Relaxed structures from a DFT study of an ordered monolayer of the thiol C8H18S (R-SH → RS* + H*, R = octyl, H* on a surface anion) on bare Cu2O(111)

They can include metastable forms, forms that only their symmetry keeps from distorting, and reference structures, such as a clean host or a free molecule. Many lattices were held, and may come from another functional. Learned potentials proposed many of the starting structures, and made any amorphous part.

A slab (24 C, 32 Cu, 54 H, 16 O and 3 S atoms), relaxed in rev-vdW-DF2 with the first 24 atoms held:
129
Lattice="0 10.3618 0 -5.9824 0 0 0 0 42" pbc="T T F"
O -2.482 1.739 1
O -5.474 6.92 1
Cu -1.04 2.603 1.627
Cu -4.031 7.784 1.627
Cu -2.604 0.077 1.687
Cu -3.858 2.662 1.716
Cu -5.595 5.258 1.687
Cu -0.867 7.843 1.716
O -5.477 3.472 2.111
O -2.486 8.653 2.111
Cu -2.011 4.684 2.224
Cu -5.002 9.865 2.224
O -0.15 0.395 3.472
O -3.141 5.576 3.472
Cu -5.933 3.676 3.914
Cu -2.941 8.857 3.914
Cu -4.649 1.229 4.211
Cu -1.657 1.218 4.158
Cu -4.649 6.399 4.158
Cu -1.658 6.41 4.211
Cu -3.211 3.872 4.253
Cu -0.219 9.053 4.253
O -3.14 2.11 4.836
O -0.149 7.291 4.836
O -0.249 3.853 5.761
O -3.229 9.015 5.768
Cu -4.699 4.697 6.45
Cu -1.773 4.712 6.442
Cu -0.223 2.12 6.505
Cu -3.259 7.293 6.47
Cu -4.712 9.871 6.509
Cu -1.734 9.892 6.47
Cu -3.202 2.041 6.696
Cu -0.263 7.248 6.69
O -0.235 0.363 7.202
O -3.237 5.599 7.224
O -3.257 1.995 8.564
O -0.384 7.181 8.557
Cu -4.823 3.121 8.706
Cu -1.76 3.115 8.723
Cu -3.104 0.144 8.811
H -0.376 5.142 8.827
H -1.185 7.698 8.827
Cu -5.972 0.796 9.012
Cu -4.71 7.99 8.987
Cu -3.437 5.289 9.069
O -0.333 4.222 9.183
O -2.972 8.684 9.313
H -2.735 8.576 10.263
Cu -0.334 9.653 11.025
S -5.886 1.406 11.089
S -3.814 4.68 11.099
H -3.535 1.962 11.294
Cu -4.94 6.515 11.268
H -3.788 0.214 11.549
H -1.466 5.23 11.454
C -4.176 1.218 11.793
H -1.838 3.528 11.75
C -2.182 4.56 11.945
S -0.684 7.721 11.864
C -4.222 1.436 13.301
C -2.262 4.833 13.439
H -2.077 1.727 13.467
H -4.529 2.479 13.504
H -0.125 5.137 13.6
H -2.56 5.887 13.599
H -4.371 8.706 13.579
H -5.003 0.788 13.745
C -0.469 8.112 13.662
H -2.616 0.08 13.796
H -0.876 9.123 13.823
H -0.646 3.491 13.944
H -3.054 4.214 13.902
C -2.875 1.145 13.966
H -4.632 6.999 13.974
C -0.915 4.552 14.112
H -1.109 7.403 14.21
C -5.015 8.02 14.163
C -2.867 1.44 15.467
H -0.722 1.676 15.601
H -3.122 2.505 15.629
C -0.887 4.85 15.611
H -4.729 5.139 15.688
C -4.922 8.344 15.656
H -2.779 8.666 15.709
H -1.163 5.908 15.788
H -5.198 9.404 15.819
H -1.297 0.056 16.007
H -3.669 0.858 15.963
C -1.526 1.131 16.133
H -5.252 3.503 16.096
H -1.662 4.249 16.125
H -3.278 7.016 16.11
C -5.505 4.572 16.24
H -5.673 7.745 16.206
C -3.542 8.081 16.258
C -1.473 1.484 17.621
H -5.308 1.693 17.711
C -5.414 4.916 17.727
H -3.267 5.121 17.746
C -3.476 8.42 17.748
H -1.692 2.561 17.752
H -1.324 8.629 17.849
H -5.633 5.992 17.871
H -3.705 9.494 17.886
H -5.892 0.085 18.142
H -2.276 0.944 18.16
H -3.84 3.512 18.191
C -0.123 1.163 18.265
H -0.219 4.371 18.283
C -4.045 4.59 18.326
H -1.916 7.022 18.292
H -4.276 7.87 18.28
C -2.131 8.104 18.398
C -0.053 1.533 19.745
C -3.917 4.954 19.805
H -0.251 2.608 19.894
C -2.07 8.488 19.877
H -4.103 6.028 19.967
H -5.884 8.689 20.021
H -2.281 9.569 19.978
H -5.043 1.314 20.172
H -2.909 4.726 20.191
H -0.8 0.976 20.332
H -4.643 4.396 20.417
H -2.882 7.971 20.421
H -0.515 7.077 20.458
C -0.726 8.157 20.524
H -0.705 8.438 21.588

A slab (24 C, 32 Cu, 54 H, 16 O and 3 S atoms), relaxed in rev-vdW-DF2 with the first 24 atoms held:
129
Lattice="0 10.3618 0 -5.9824 0 0 0 0 42" pbc="T T F"
O -2.482 1.739 1
O -5.474 6.92 1
Cu -1.04 2.603 1.627
Cu -4.031 7.784 1.627
Cu -2.604 0.077 1.687
Cu -3.858 2.662 1.716
Cu -5.595 5.258 1.687
Cu -0.867 7.843 1.716
O -5.477 3.472 2.111
O -2.486 8.653 2.111
Cu -2.011 4.684 2.224
Cu -5.002 9.865 2.224
O -0.15 0.395 3.472
O -3.141 5.576 3.472
Cu -5.933 3.676 3.914
Cu -2.941 8.857 3.914
Cu -4.649 1.229 4.211
Cu -1.657 1.218 4.158
Cu -4.649 6.399 4.158
Cu -1.658 6.41 4.211
Cu -3.211 3.872 4.253
Cu -0.219 9.053 4.253
O -3.14 2.11 4.836
O -0.149 7.291 4.836
O -0.282 3.845 5.755
O -3.204 9.043 5.762
Cu -4.724 4.711 6.384
Cu -1.807 4.707 6.419
Cu -0.243 2.115 6.499
Cu -3.263 7.321 6.462
Cu -4.684 9.882 6.533
Cu -1.705 9.92 6.46
Cu -3.211 2.052 6.697
Cu -0.261 7.315 6.705
O -0.205 0.373 7.216
O -3.274 5.605 7.17
H -0.224 4.914 8.276
O -3.309 2.027 8.562
O -0.372 7.501 8.576
Cu -4.838 3.086 8.711
Cu -3.119 0.192 8.82
Cu -1.747 3.129 8.807
Cu -4.556 8.065 8.95
H -2.072 8.37 8.945
Cu -0.395 0.903 9.013
Cu -3.248 5.286 9.021
O -0.246 4.32 9.066
H -0.536 6.663 9.062
O -2.866 8.791 9.365
S -1.007 1.389 11.04
Cu -0.258 9.704 10.987
S -3.157 4.626 11.072
Cu -4.407 6.395 11.07
H -0.787 5.026 11.347
H -4.615 1.842 11.429
H -1.72 6.464 11.841
H -5.645 3.216 11.869
C -1.673 5.365 11.912
H -2.838 8.734 11.86
C -5.544 2.122 11.951
S -5.205 8.149 12.034
C -3.627 8.958 12.595
H -3.781 10.048 12.58
C -5.507 1.68 13.41
H -1.602 3.802 13.401
C -1.628 4.907 13.368
H -5.527 0.575 13.465
H -3.36 1.893 13.568
H -5.479 5.227 13.571
H -0.439 2.021 13.931
H -2.565 5.205 13.874
H -3.165 7.369 13.983
C -3.3 8.468 13.999
H -1.169 8.886 14.019
C -4.263 2.217 14.123
H -4.261 3.322 14.074
C -0.427 5.495 14.111
H -0.478 6.598 14.065
C -2.068 9.132 14.615
H -2.177 10.233 14.567
H -4.176 8.652 14.65
H -4.129 0.665 15.631
C -4.156 1.77 15.581
H -0.226 3.957 15.631
C -0.308 5.058 15.569
H -2.016 2.041 15.74
H -4.169 5.451 15.701
H -5.071 2.073 16.128
H -1.237 5.323 16.114
H -1.761 7.599 16.114
C -1.867 8.701 16.068
H -2.96 3.453 16.223
H -5.184 6.808 16.191
H -5.727 9.097 16.181
C -2.93 2.348 16.287
C -5.091 5.707 16.261
H -2.783 8.938 16.646
H -0.758 0.095 16.669
C -0.665 9.356 16.741
C -4.914 5.308 17.726
H -2.768 0.823 17.815
C -2.807 1.927 17.75
H -4.821 4.208 17.803
H -2.792 5.706 17.803
H -0.67 2.211 17.913
C -0.494 8.957 18.207
H -3.722 2.227 18.298
H -5.827 5.573 18.295
H -3.797 7.067 18.299
H -0.411 7.854 18.282
H -4.353 9.327 18.294
H -1.619 3.621 18.381
C -3.7 5.968 18.38
C -1.586 2.519 18.454
H -5.34 0.343 18.777
H -1.409 9.228 18.772
C -5.259 9.606 18.865
C -3.511 5.571 19.842
C -1.483 2.098 19.919
H -3.368 4.483 19.941
H -1.422 1.001 20.012
H -2.634 6.067 20.288
C -5.079 9.219 20.332
H -0.593 2.527 20.408
H -4.393 5.843 20.445
H -4.961 8.129 20.443
H -2.369 2.425 20.489
H -4.19 9.698 20.772
H -5.953 9.52 20.932

A slab (24 C, 32 Cu, 54 H, 16 O and 3 S atoms), relaxed in rev-vdW-DF2 with the first 24 atoms held:
129
Lattice="0 10.3618 0 -5.9824 0 0 0 0 42" pbc="T T F"
O -2.482 1.739 1
O -5.474 6.92 1
Cu -1.04 2.603 1.627
Cu -4.031 7.784 1.627
Cu -2.604 0.077 1.687
Cu -3.858 2.662 1.716
Cu -5.595 5.258 1.687
Cu -0.867 7.843 1.716
O -5.477 3.472 2.111
O -2.486 8.653 2.111
Cu -2.011 4.684 2.224
Cu -5.002 9.865 2.224
O -0.15 0.395 3.472
O -3.141 5.576 3.472
Cu -5.933 3.676 3.914
Cu -2.941 8.857 3.914
Cu -4.649 1.229 4.211
Cu -1.657 1.218 4.158
Cu -4.649 6.399 4.158
Cu -1.658 6.41 4.211
Cu -3.211 3.872 4.253
Cu -0.219 9.053 4.253
O -3.14 2.11 4.836
O -0.149 7.291 4.836
O -0.241 3.785 5.765
O -3.261 9.058 5.763
Cu -1.728 4.696 6.42
Cu -3.227 7.307 6.408
Cu -0.215 2.058 6.489
Cu -4.735 4.677 6.465
Cu -4.767 9.913 6.465
Cu -1.755 9.886 6.519
Cu -3.126 2.194 6.71
Cu -0.26 7.255 6.688
O -3.221 5.577 7.107
O -0.262 0.363 7.278
O -3.068 2.325 8.561
O -0.508 7.168 8.572
Cu -4.816 2.897 8.85
Cu -0.577 5.271 8.792
Cu -2.137 8.138 8.762
Cu -3.334 0.527 8.865
Cu -3.583 5.702 8.938
H -1.388 2.992 8.985
Cu -0.347 0.045 9.138
H -5.749 7.549 9.101
O -3.726 9.064 9.095
O -0.566 3.485 9.267
H -4.155 8.886 9.959
S -4.417 6.048 10.879
Cu -3.569 4.039 11.037
Cu -1.928 0.82 11.056
S -0.465 9.536 11.126
H -0.463 3.526 11.49
H -3.203 8.041 11.566
H -2.186 6.606 11.725
H -5.013 0.987 11.918
C -3.199 6.995 11.912
S -2.553 2.548 12.242
H -4.261 9.767 12.171
C -5.207 10.327 12.276
C -0.844 3.244 12.48
H -0.242 2.405 12.858
H -1.334 5.258 13.108
H -5.667 4.725 13.417
C -3.58 6.912 13.383
C -0.741 4.397 13.463
H -4.63 7.239 13.51
H -3.543 5.856 13.711
C -5.67 10.317 13.732
H -0.703 0.393 13.8
H -2.705 8.817 13.929
H -1.61 7.446 14.103
H -5.761 9.273 14.086
H -4.654 1.789 14.276
C -2.661 7.762 14.259
H -3.677 0.351 14.498
C -4.704 0.741 14.628
C -1.087 4.069 14.919
H -0.81 3.019 15.137
H -2.18 4.132 15.087
H -0.537 6.048 15.611
H -5.233 4.848 15.725
C -3.01 7.669 15.743
C -0.339 4.993 15.881
H -4.067 7.964 15.893
C -5.06 0.727 16.115
H -2.944 6.612 16.07
H -0.13 1.045 16.255
H -2.196 9.591 16.312
H -1.05 8.254 16.448
H -5 10.055 16.508
H -4.261 2.685 16.57
C -2.109 8.532 16.624
H -3.082 1.379 16.705
C -4.137 1.642 16.925
C -0.658 4.781 17.358
H -1.726 5.009 17.549
H -0.526 3.712 17.615
H -5.874 6.702 18.006
H -4.694 5.391 18.066
C -2.42 8.413 18.115
C -5.757 5.633 18.27
H -3.479 8.684 18.293
C -4.358 1.59 18.437
H -2.326 7.354 18.427
H -5.408 1.856 18.671
H -1.624 10.34 18.685
H -4.222 0.55 18.794
H -0.461 9.018 18.804
H -2.369 2.266 18.939
H -3.567 3.557 18.855
C -1.519 9.283 18.993
C -3.414 2.518 19.204
C -0.053 5.446 19.761
H -5.981 4.369 20.008
H -1.093 5.754 19.98
H -5.102 7.307 20.418
H -4.023 5.895 20.469
C -1.827 9.144 20.484
C -5.061 6.228 20.642
C -3.589 2.451 20.72
H -2.876 9.41 20.697
H -1.676 8.106 20.825
H -4.619 2.711 21.015
H -3.382 1.437 21.098
H -1.183 9.795 21.095
H -2.908 3.146 21.237
H -5.281 6.099 21.713

A slab (32 Cu and 16 O atoms), relaxed in rev-vdW-DF2 with the first 24 atoms held:
48
Lattice="0 10.3618 0 -5.9824 0 0 0 0 42" pbc="T T F"
O -2.482 1.739 1
O -5.474 6.92 1
Cu -1.04 2.603 1.627
Cu -4.031 7.784 1.627
Cu -2.604 0.077 1.687
Cu -3.858 2.662 1.716
Cu -5.595 5.258 1.687
Cu -0.867 7.843 1.716
O -5.477 3.472 2.111
O -2.486 8.653 2.111
Cu -2.011 4.684 2.224
Cu -5.002 9.865 2.224
O -0.15 0.395 3.472
O -3.141 5.576 3.472
Cu -5.933 3.676 3.914
Cu -2.941 8.857 3.914
Cu -4.649 1.229 4.211
Cu -1.657 1.218 4.158
Cu -4.649 6.399 4.158
Cu -1.658 6.41 4.211
Cu -3.211 3.872 4.253
Cu -0.219 9.053 4.253
O -3.14 2.11 4.836
O -0.149 7.291 4.836
O -0.282 3.878 5.751
O -3.278 9.035 5.754
Cu -0.253 2.114 6.371
Cu -4.718 4.747 6.361
Cu -1.753 9.878 6.433
Cu -1.775 4.723 6.487
Cu -3.27 7.323 6.503
Cu -4.752 9.909 6.5
Cu -3.455 2.196 6.695
Cu -0.343 7.329 6.686
O -0.278 0.408 7.163
O -3.253 5.594 7.207
Cu -1.37 1.223 8.496
O -4.004 2.388 8.511
O -0.578 7.435 8.538
Cu -4.375 5.56 8.76
Cu -4.943 8.259 8.947
Cu -2.097 8.435 8.932
Cu -3.721 0.601 8.973
Cu -5.57 3.249 9.077
Cu -2.493 3.27 9.145
Cu -0.776 5.7 9.15
O -3.567 9.265 9.596
O -1.03 4.055 9.879

A slab (8 C, 16 Cu, 18 H, 8 O and 1 S atoms), relaxed in rev-vdW-DF2 with the first 12 atoms held:
51
Lattice="2.9912 -5.1809 0 2.9912 5.1809 0 0 0 42" pbc="T T F"
O 3.5 1.739 1
Cu 1.951 -2.578 1.627
Cu 3.378 0.077 1.687
Cu 2.124 2.662 1.716
O 3.496 -1.709 2.111
Cu 0.98 -0.497 2.224
O 2.842 -4.786 3.472
Cu 3.041 -1.505 3.914
Cu 1.334 1.229 4.211
Cu 4.325 1.218 4.158
Cu 2.772 3.872 4.253
O 2.842 2.11 4.836
O 2.754 -1.306 5.767
Cu 2.738 -3.01 6.532
Cu 1.249 -0.453 6.451
Cu 4.266 -0.455 6.461
Cu 2.696 2.041 6.692
O 2.764 -4.761 7.175
O 2.492 2.087 8.538
Cu 4.017 3.207 8.747
Cu 3.993 -2.038 8.855
Cu 5.63 0.239 9.044
O 2.506 -1.058 9.517
Cu 3.436 1.048 9.839
H 2.421 -1.255 10.475
H 3.453 -2.996 11.117
S 4.998 0.224 11.125
C 2.991 -3.602 11.916
H 1.706 0.296 12.246
H 2.296 -2.963 12.484
H 2.49 2.632 12.547
C 1.085 1.011 12.822
C 1.982 2.116 13.386
H 0.621 0.434 13.642
H 4.344 -2.294 13.874
H 3.671 0.858 13.882
H 1.392 -1.91 14.164
C 3.02 1.602 14.383
C 3.876 2.719 14.98
H 2.508 1.056 15.198
H 2.572 -3.718 15.494
H 3.217 3.46 15.476
H 3.316 -1.322 15.685
C 1.932 -2.955 15.979
C 2.815 -1.833 16.529
H 4.417 1.71 16.818
H 2.173 -1.068 17.007
H 1.528 2.098 17.071
C 3.863 -2.323 17.527
H 4.502 -1.499 17.882
H 3.387 -2.782 18.409

A slab (8 C, 16 Cu, 18 H, 8 O and 1 S atoms), relaxed in rev-vdW-DF2 with the first 12 atoms held:
51
Lattice="2.9912 -5.1809 0 2.9912 5.1809 0 0 0 42" pbc="T T F"
O 3.5 1.739 1
Cu 1.951 -2.578 1.627
Cu 3.378 0.077 1.687
Cu 2.124 2.662 1.716
O 3.496 -1.709 2.111
Cu 0.98 -0.497 2.224
O 2.842 -4.786 3.472
Cu 3.041 -1.505 3.914
Cu 1.334 1.229 4.211
Cu 4.325 1.218 4.158
Cu 2.772 3.872 4.253
O 2.842 2.11 4.836
O 2.735 -1.348 5.768
Cu 2.752 -3.066 6.495
Cu 1.26 -0.454 6.464
Cu 4.216 -0.474 6.509
Cu 2.779 2.223 6.691
O 5.741 0.379 7.179
O 2.624 2.377 8.53
Cu 2.439 0.519 8.801
Cu 3.984 -1.979 8.867
Cu 5.538 0.334 9.048
O 2.408 -1.202 9.628
Cu 4.111 2.221 9.794
H 2.652 -1.015 10.562
H 1.344 1.612 11.028
S 5.05 0.741 11.124
C 3.664 -3.871 11.852
H 1.115 0.413 12.322
H 3.123 -1.843 12.4
H 2.619 3.033 12.61
C 3.553 -2.749 12.873
C 1.943 2.762 13.446
H 2.854 -3.033 13.682
H 2.372 1.846 13.898
H 4.577 -0.36 14.005
H 1.062 -0.853 14.262
C 4.938 -1.294 14.48
C 3.336 4.113 15.079
H 4.219 -1.529 15.289
H 3.687 3.17 15.545
H 3.032 -4.184 15.661
H 2.507 0.486 15.808
C 0.413 0.056 16.113
C 1.826 0.279 16.655
H 5.708 -0.171 16.952
H 2.189 -0.66 17.113
H 1.572 2.368 17.233
C 1.914 1.416 17.672
H 2.947 1.563 18.026
H 1.284 1.211 18.553

A slab (8 C, 16 Cu, 18 H, 8 O and 1 S atoms), relaxed in rev-vdW-DF2 with the first 12 atoms held:
51
Lattice="2.9912 -5.1809 0 2.9912 5.1809 0 0 0 42" pbc="T T F"
O 3.5 1.739 1
Cu 1.951 -2.578 1.627
Cu 3.378 0.077 1.687
Cu 2.124 2.662 1.716
O 3.496 -1.709 2.111
Cu 0.98 -0.497 2.224
O 2.842 -4.786 3.472
Cu 3.041 -1.505 3.914
Cu 1.334 1.229 4.211
Cu 4.325 1.218 4.158
Cu 2.772 3.872 4.253
O 2.842 2.11 4.836
O 2.74 -1.35 5.77
Cu 2.76 -3.075 6.483
Cu 1.256 -0.456 6.454
Cu 4.218 -0.479 6.524
Cu 2.796 2.214 6.692
O 5.743 0.377 7.189
O 2.643 2.347 8.534
Cu 2.425 0.477 8.763
Cu 3.992 -2.047 8.879
Cu 2.793 -4.73 9.078
O 2.395 -1.263 9.56
Cu 4.064 2.077 9.814
H 2.542 -1.053 10.507
S 5.2 0.751 11.147
H 3.744 -2.547 11.375
H 2.232 0.692 11.733
C 3.418 -3.357 12.049
C 1.655 1.104 12.583
H 2.839 -2.911 12.875
H 2.317 1.88 13.022
H 0.887 -0.844 13.167
H 3.41 -0.783 13.505
C 1.402 0.021 13.63
C 2.709 -0.432 14.287
H 0.711 0.407 14.406
H 3.202 0.45 14.743
H 2.026 -2.393 14.917
H 4.541 -2.316 15.156
C 2.541 -1.513 15.354
C 3.874 -1.951 15.962
H 1.871 -1.142 16.155
H 4.383 -1.067 16.396
H 3.23 -3.913 16.606
H 2.77 1.342 16.833
C 3.743 -3.031 17.036
C 2.101 1.729 17.62
H 3.084 -2.663 17.845
H 2.61 2.585 18.093
H 1.99 0.942 18.383

A slab (16 Cu and 8 O atoms), relaxed in rev-vdW-DF2 with the first 12 atoms held:
24
Lattice="2.9912 -5.1809 0 2.9912 5.1809 0 0 0 42" pbc="T T F"
O 3.5 1.739 1
Cu 1.951 -2.578 1.627
Cu 3.378 0.077 1.687
Cu 2.124 2.662 1.716
O 3.496 -1.709 2.111
Cu 0.98 -0.497 2.224
O 2.842 -4.786 3.472
Cu 3.041 -1.505 3.914
Cu 1.334 1.229 4.211
Cu 4.325 1.218 4.158
Cu 2.772 3.872 4.253
O 2.842 2.11 4.836
O 2.7 -1.304 5.749
Cu 2.723 -3.046 6.419
Cu 4.234 -0.445 6.395
Cu 1.217 -0.438 6.483
Cu 2.567 2.233 6.691
O 5.707 0.425 7.18
Cu 4.503 1.027 8.533
O 2.106 2.498 8.508
Cu 3.558 -1.746 8.996
Cu 2.145 0.728 9.073
Cu 3.682 3.321 9.051
O 2.101 -0.954 9.753
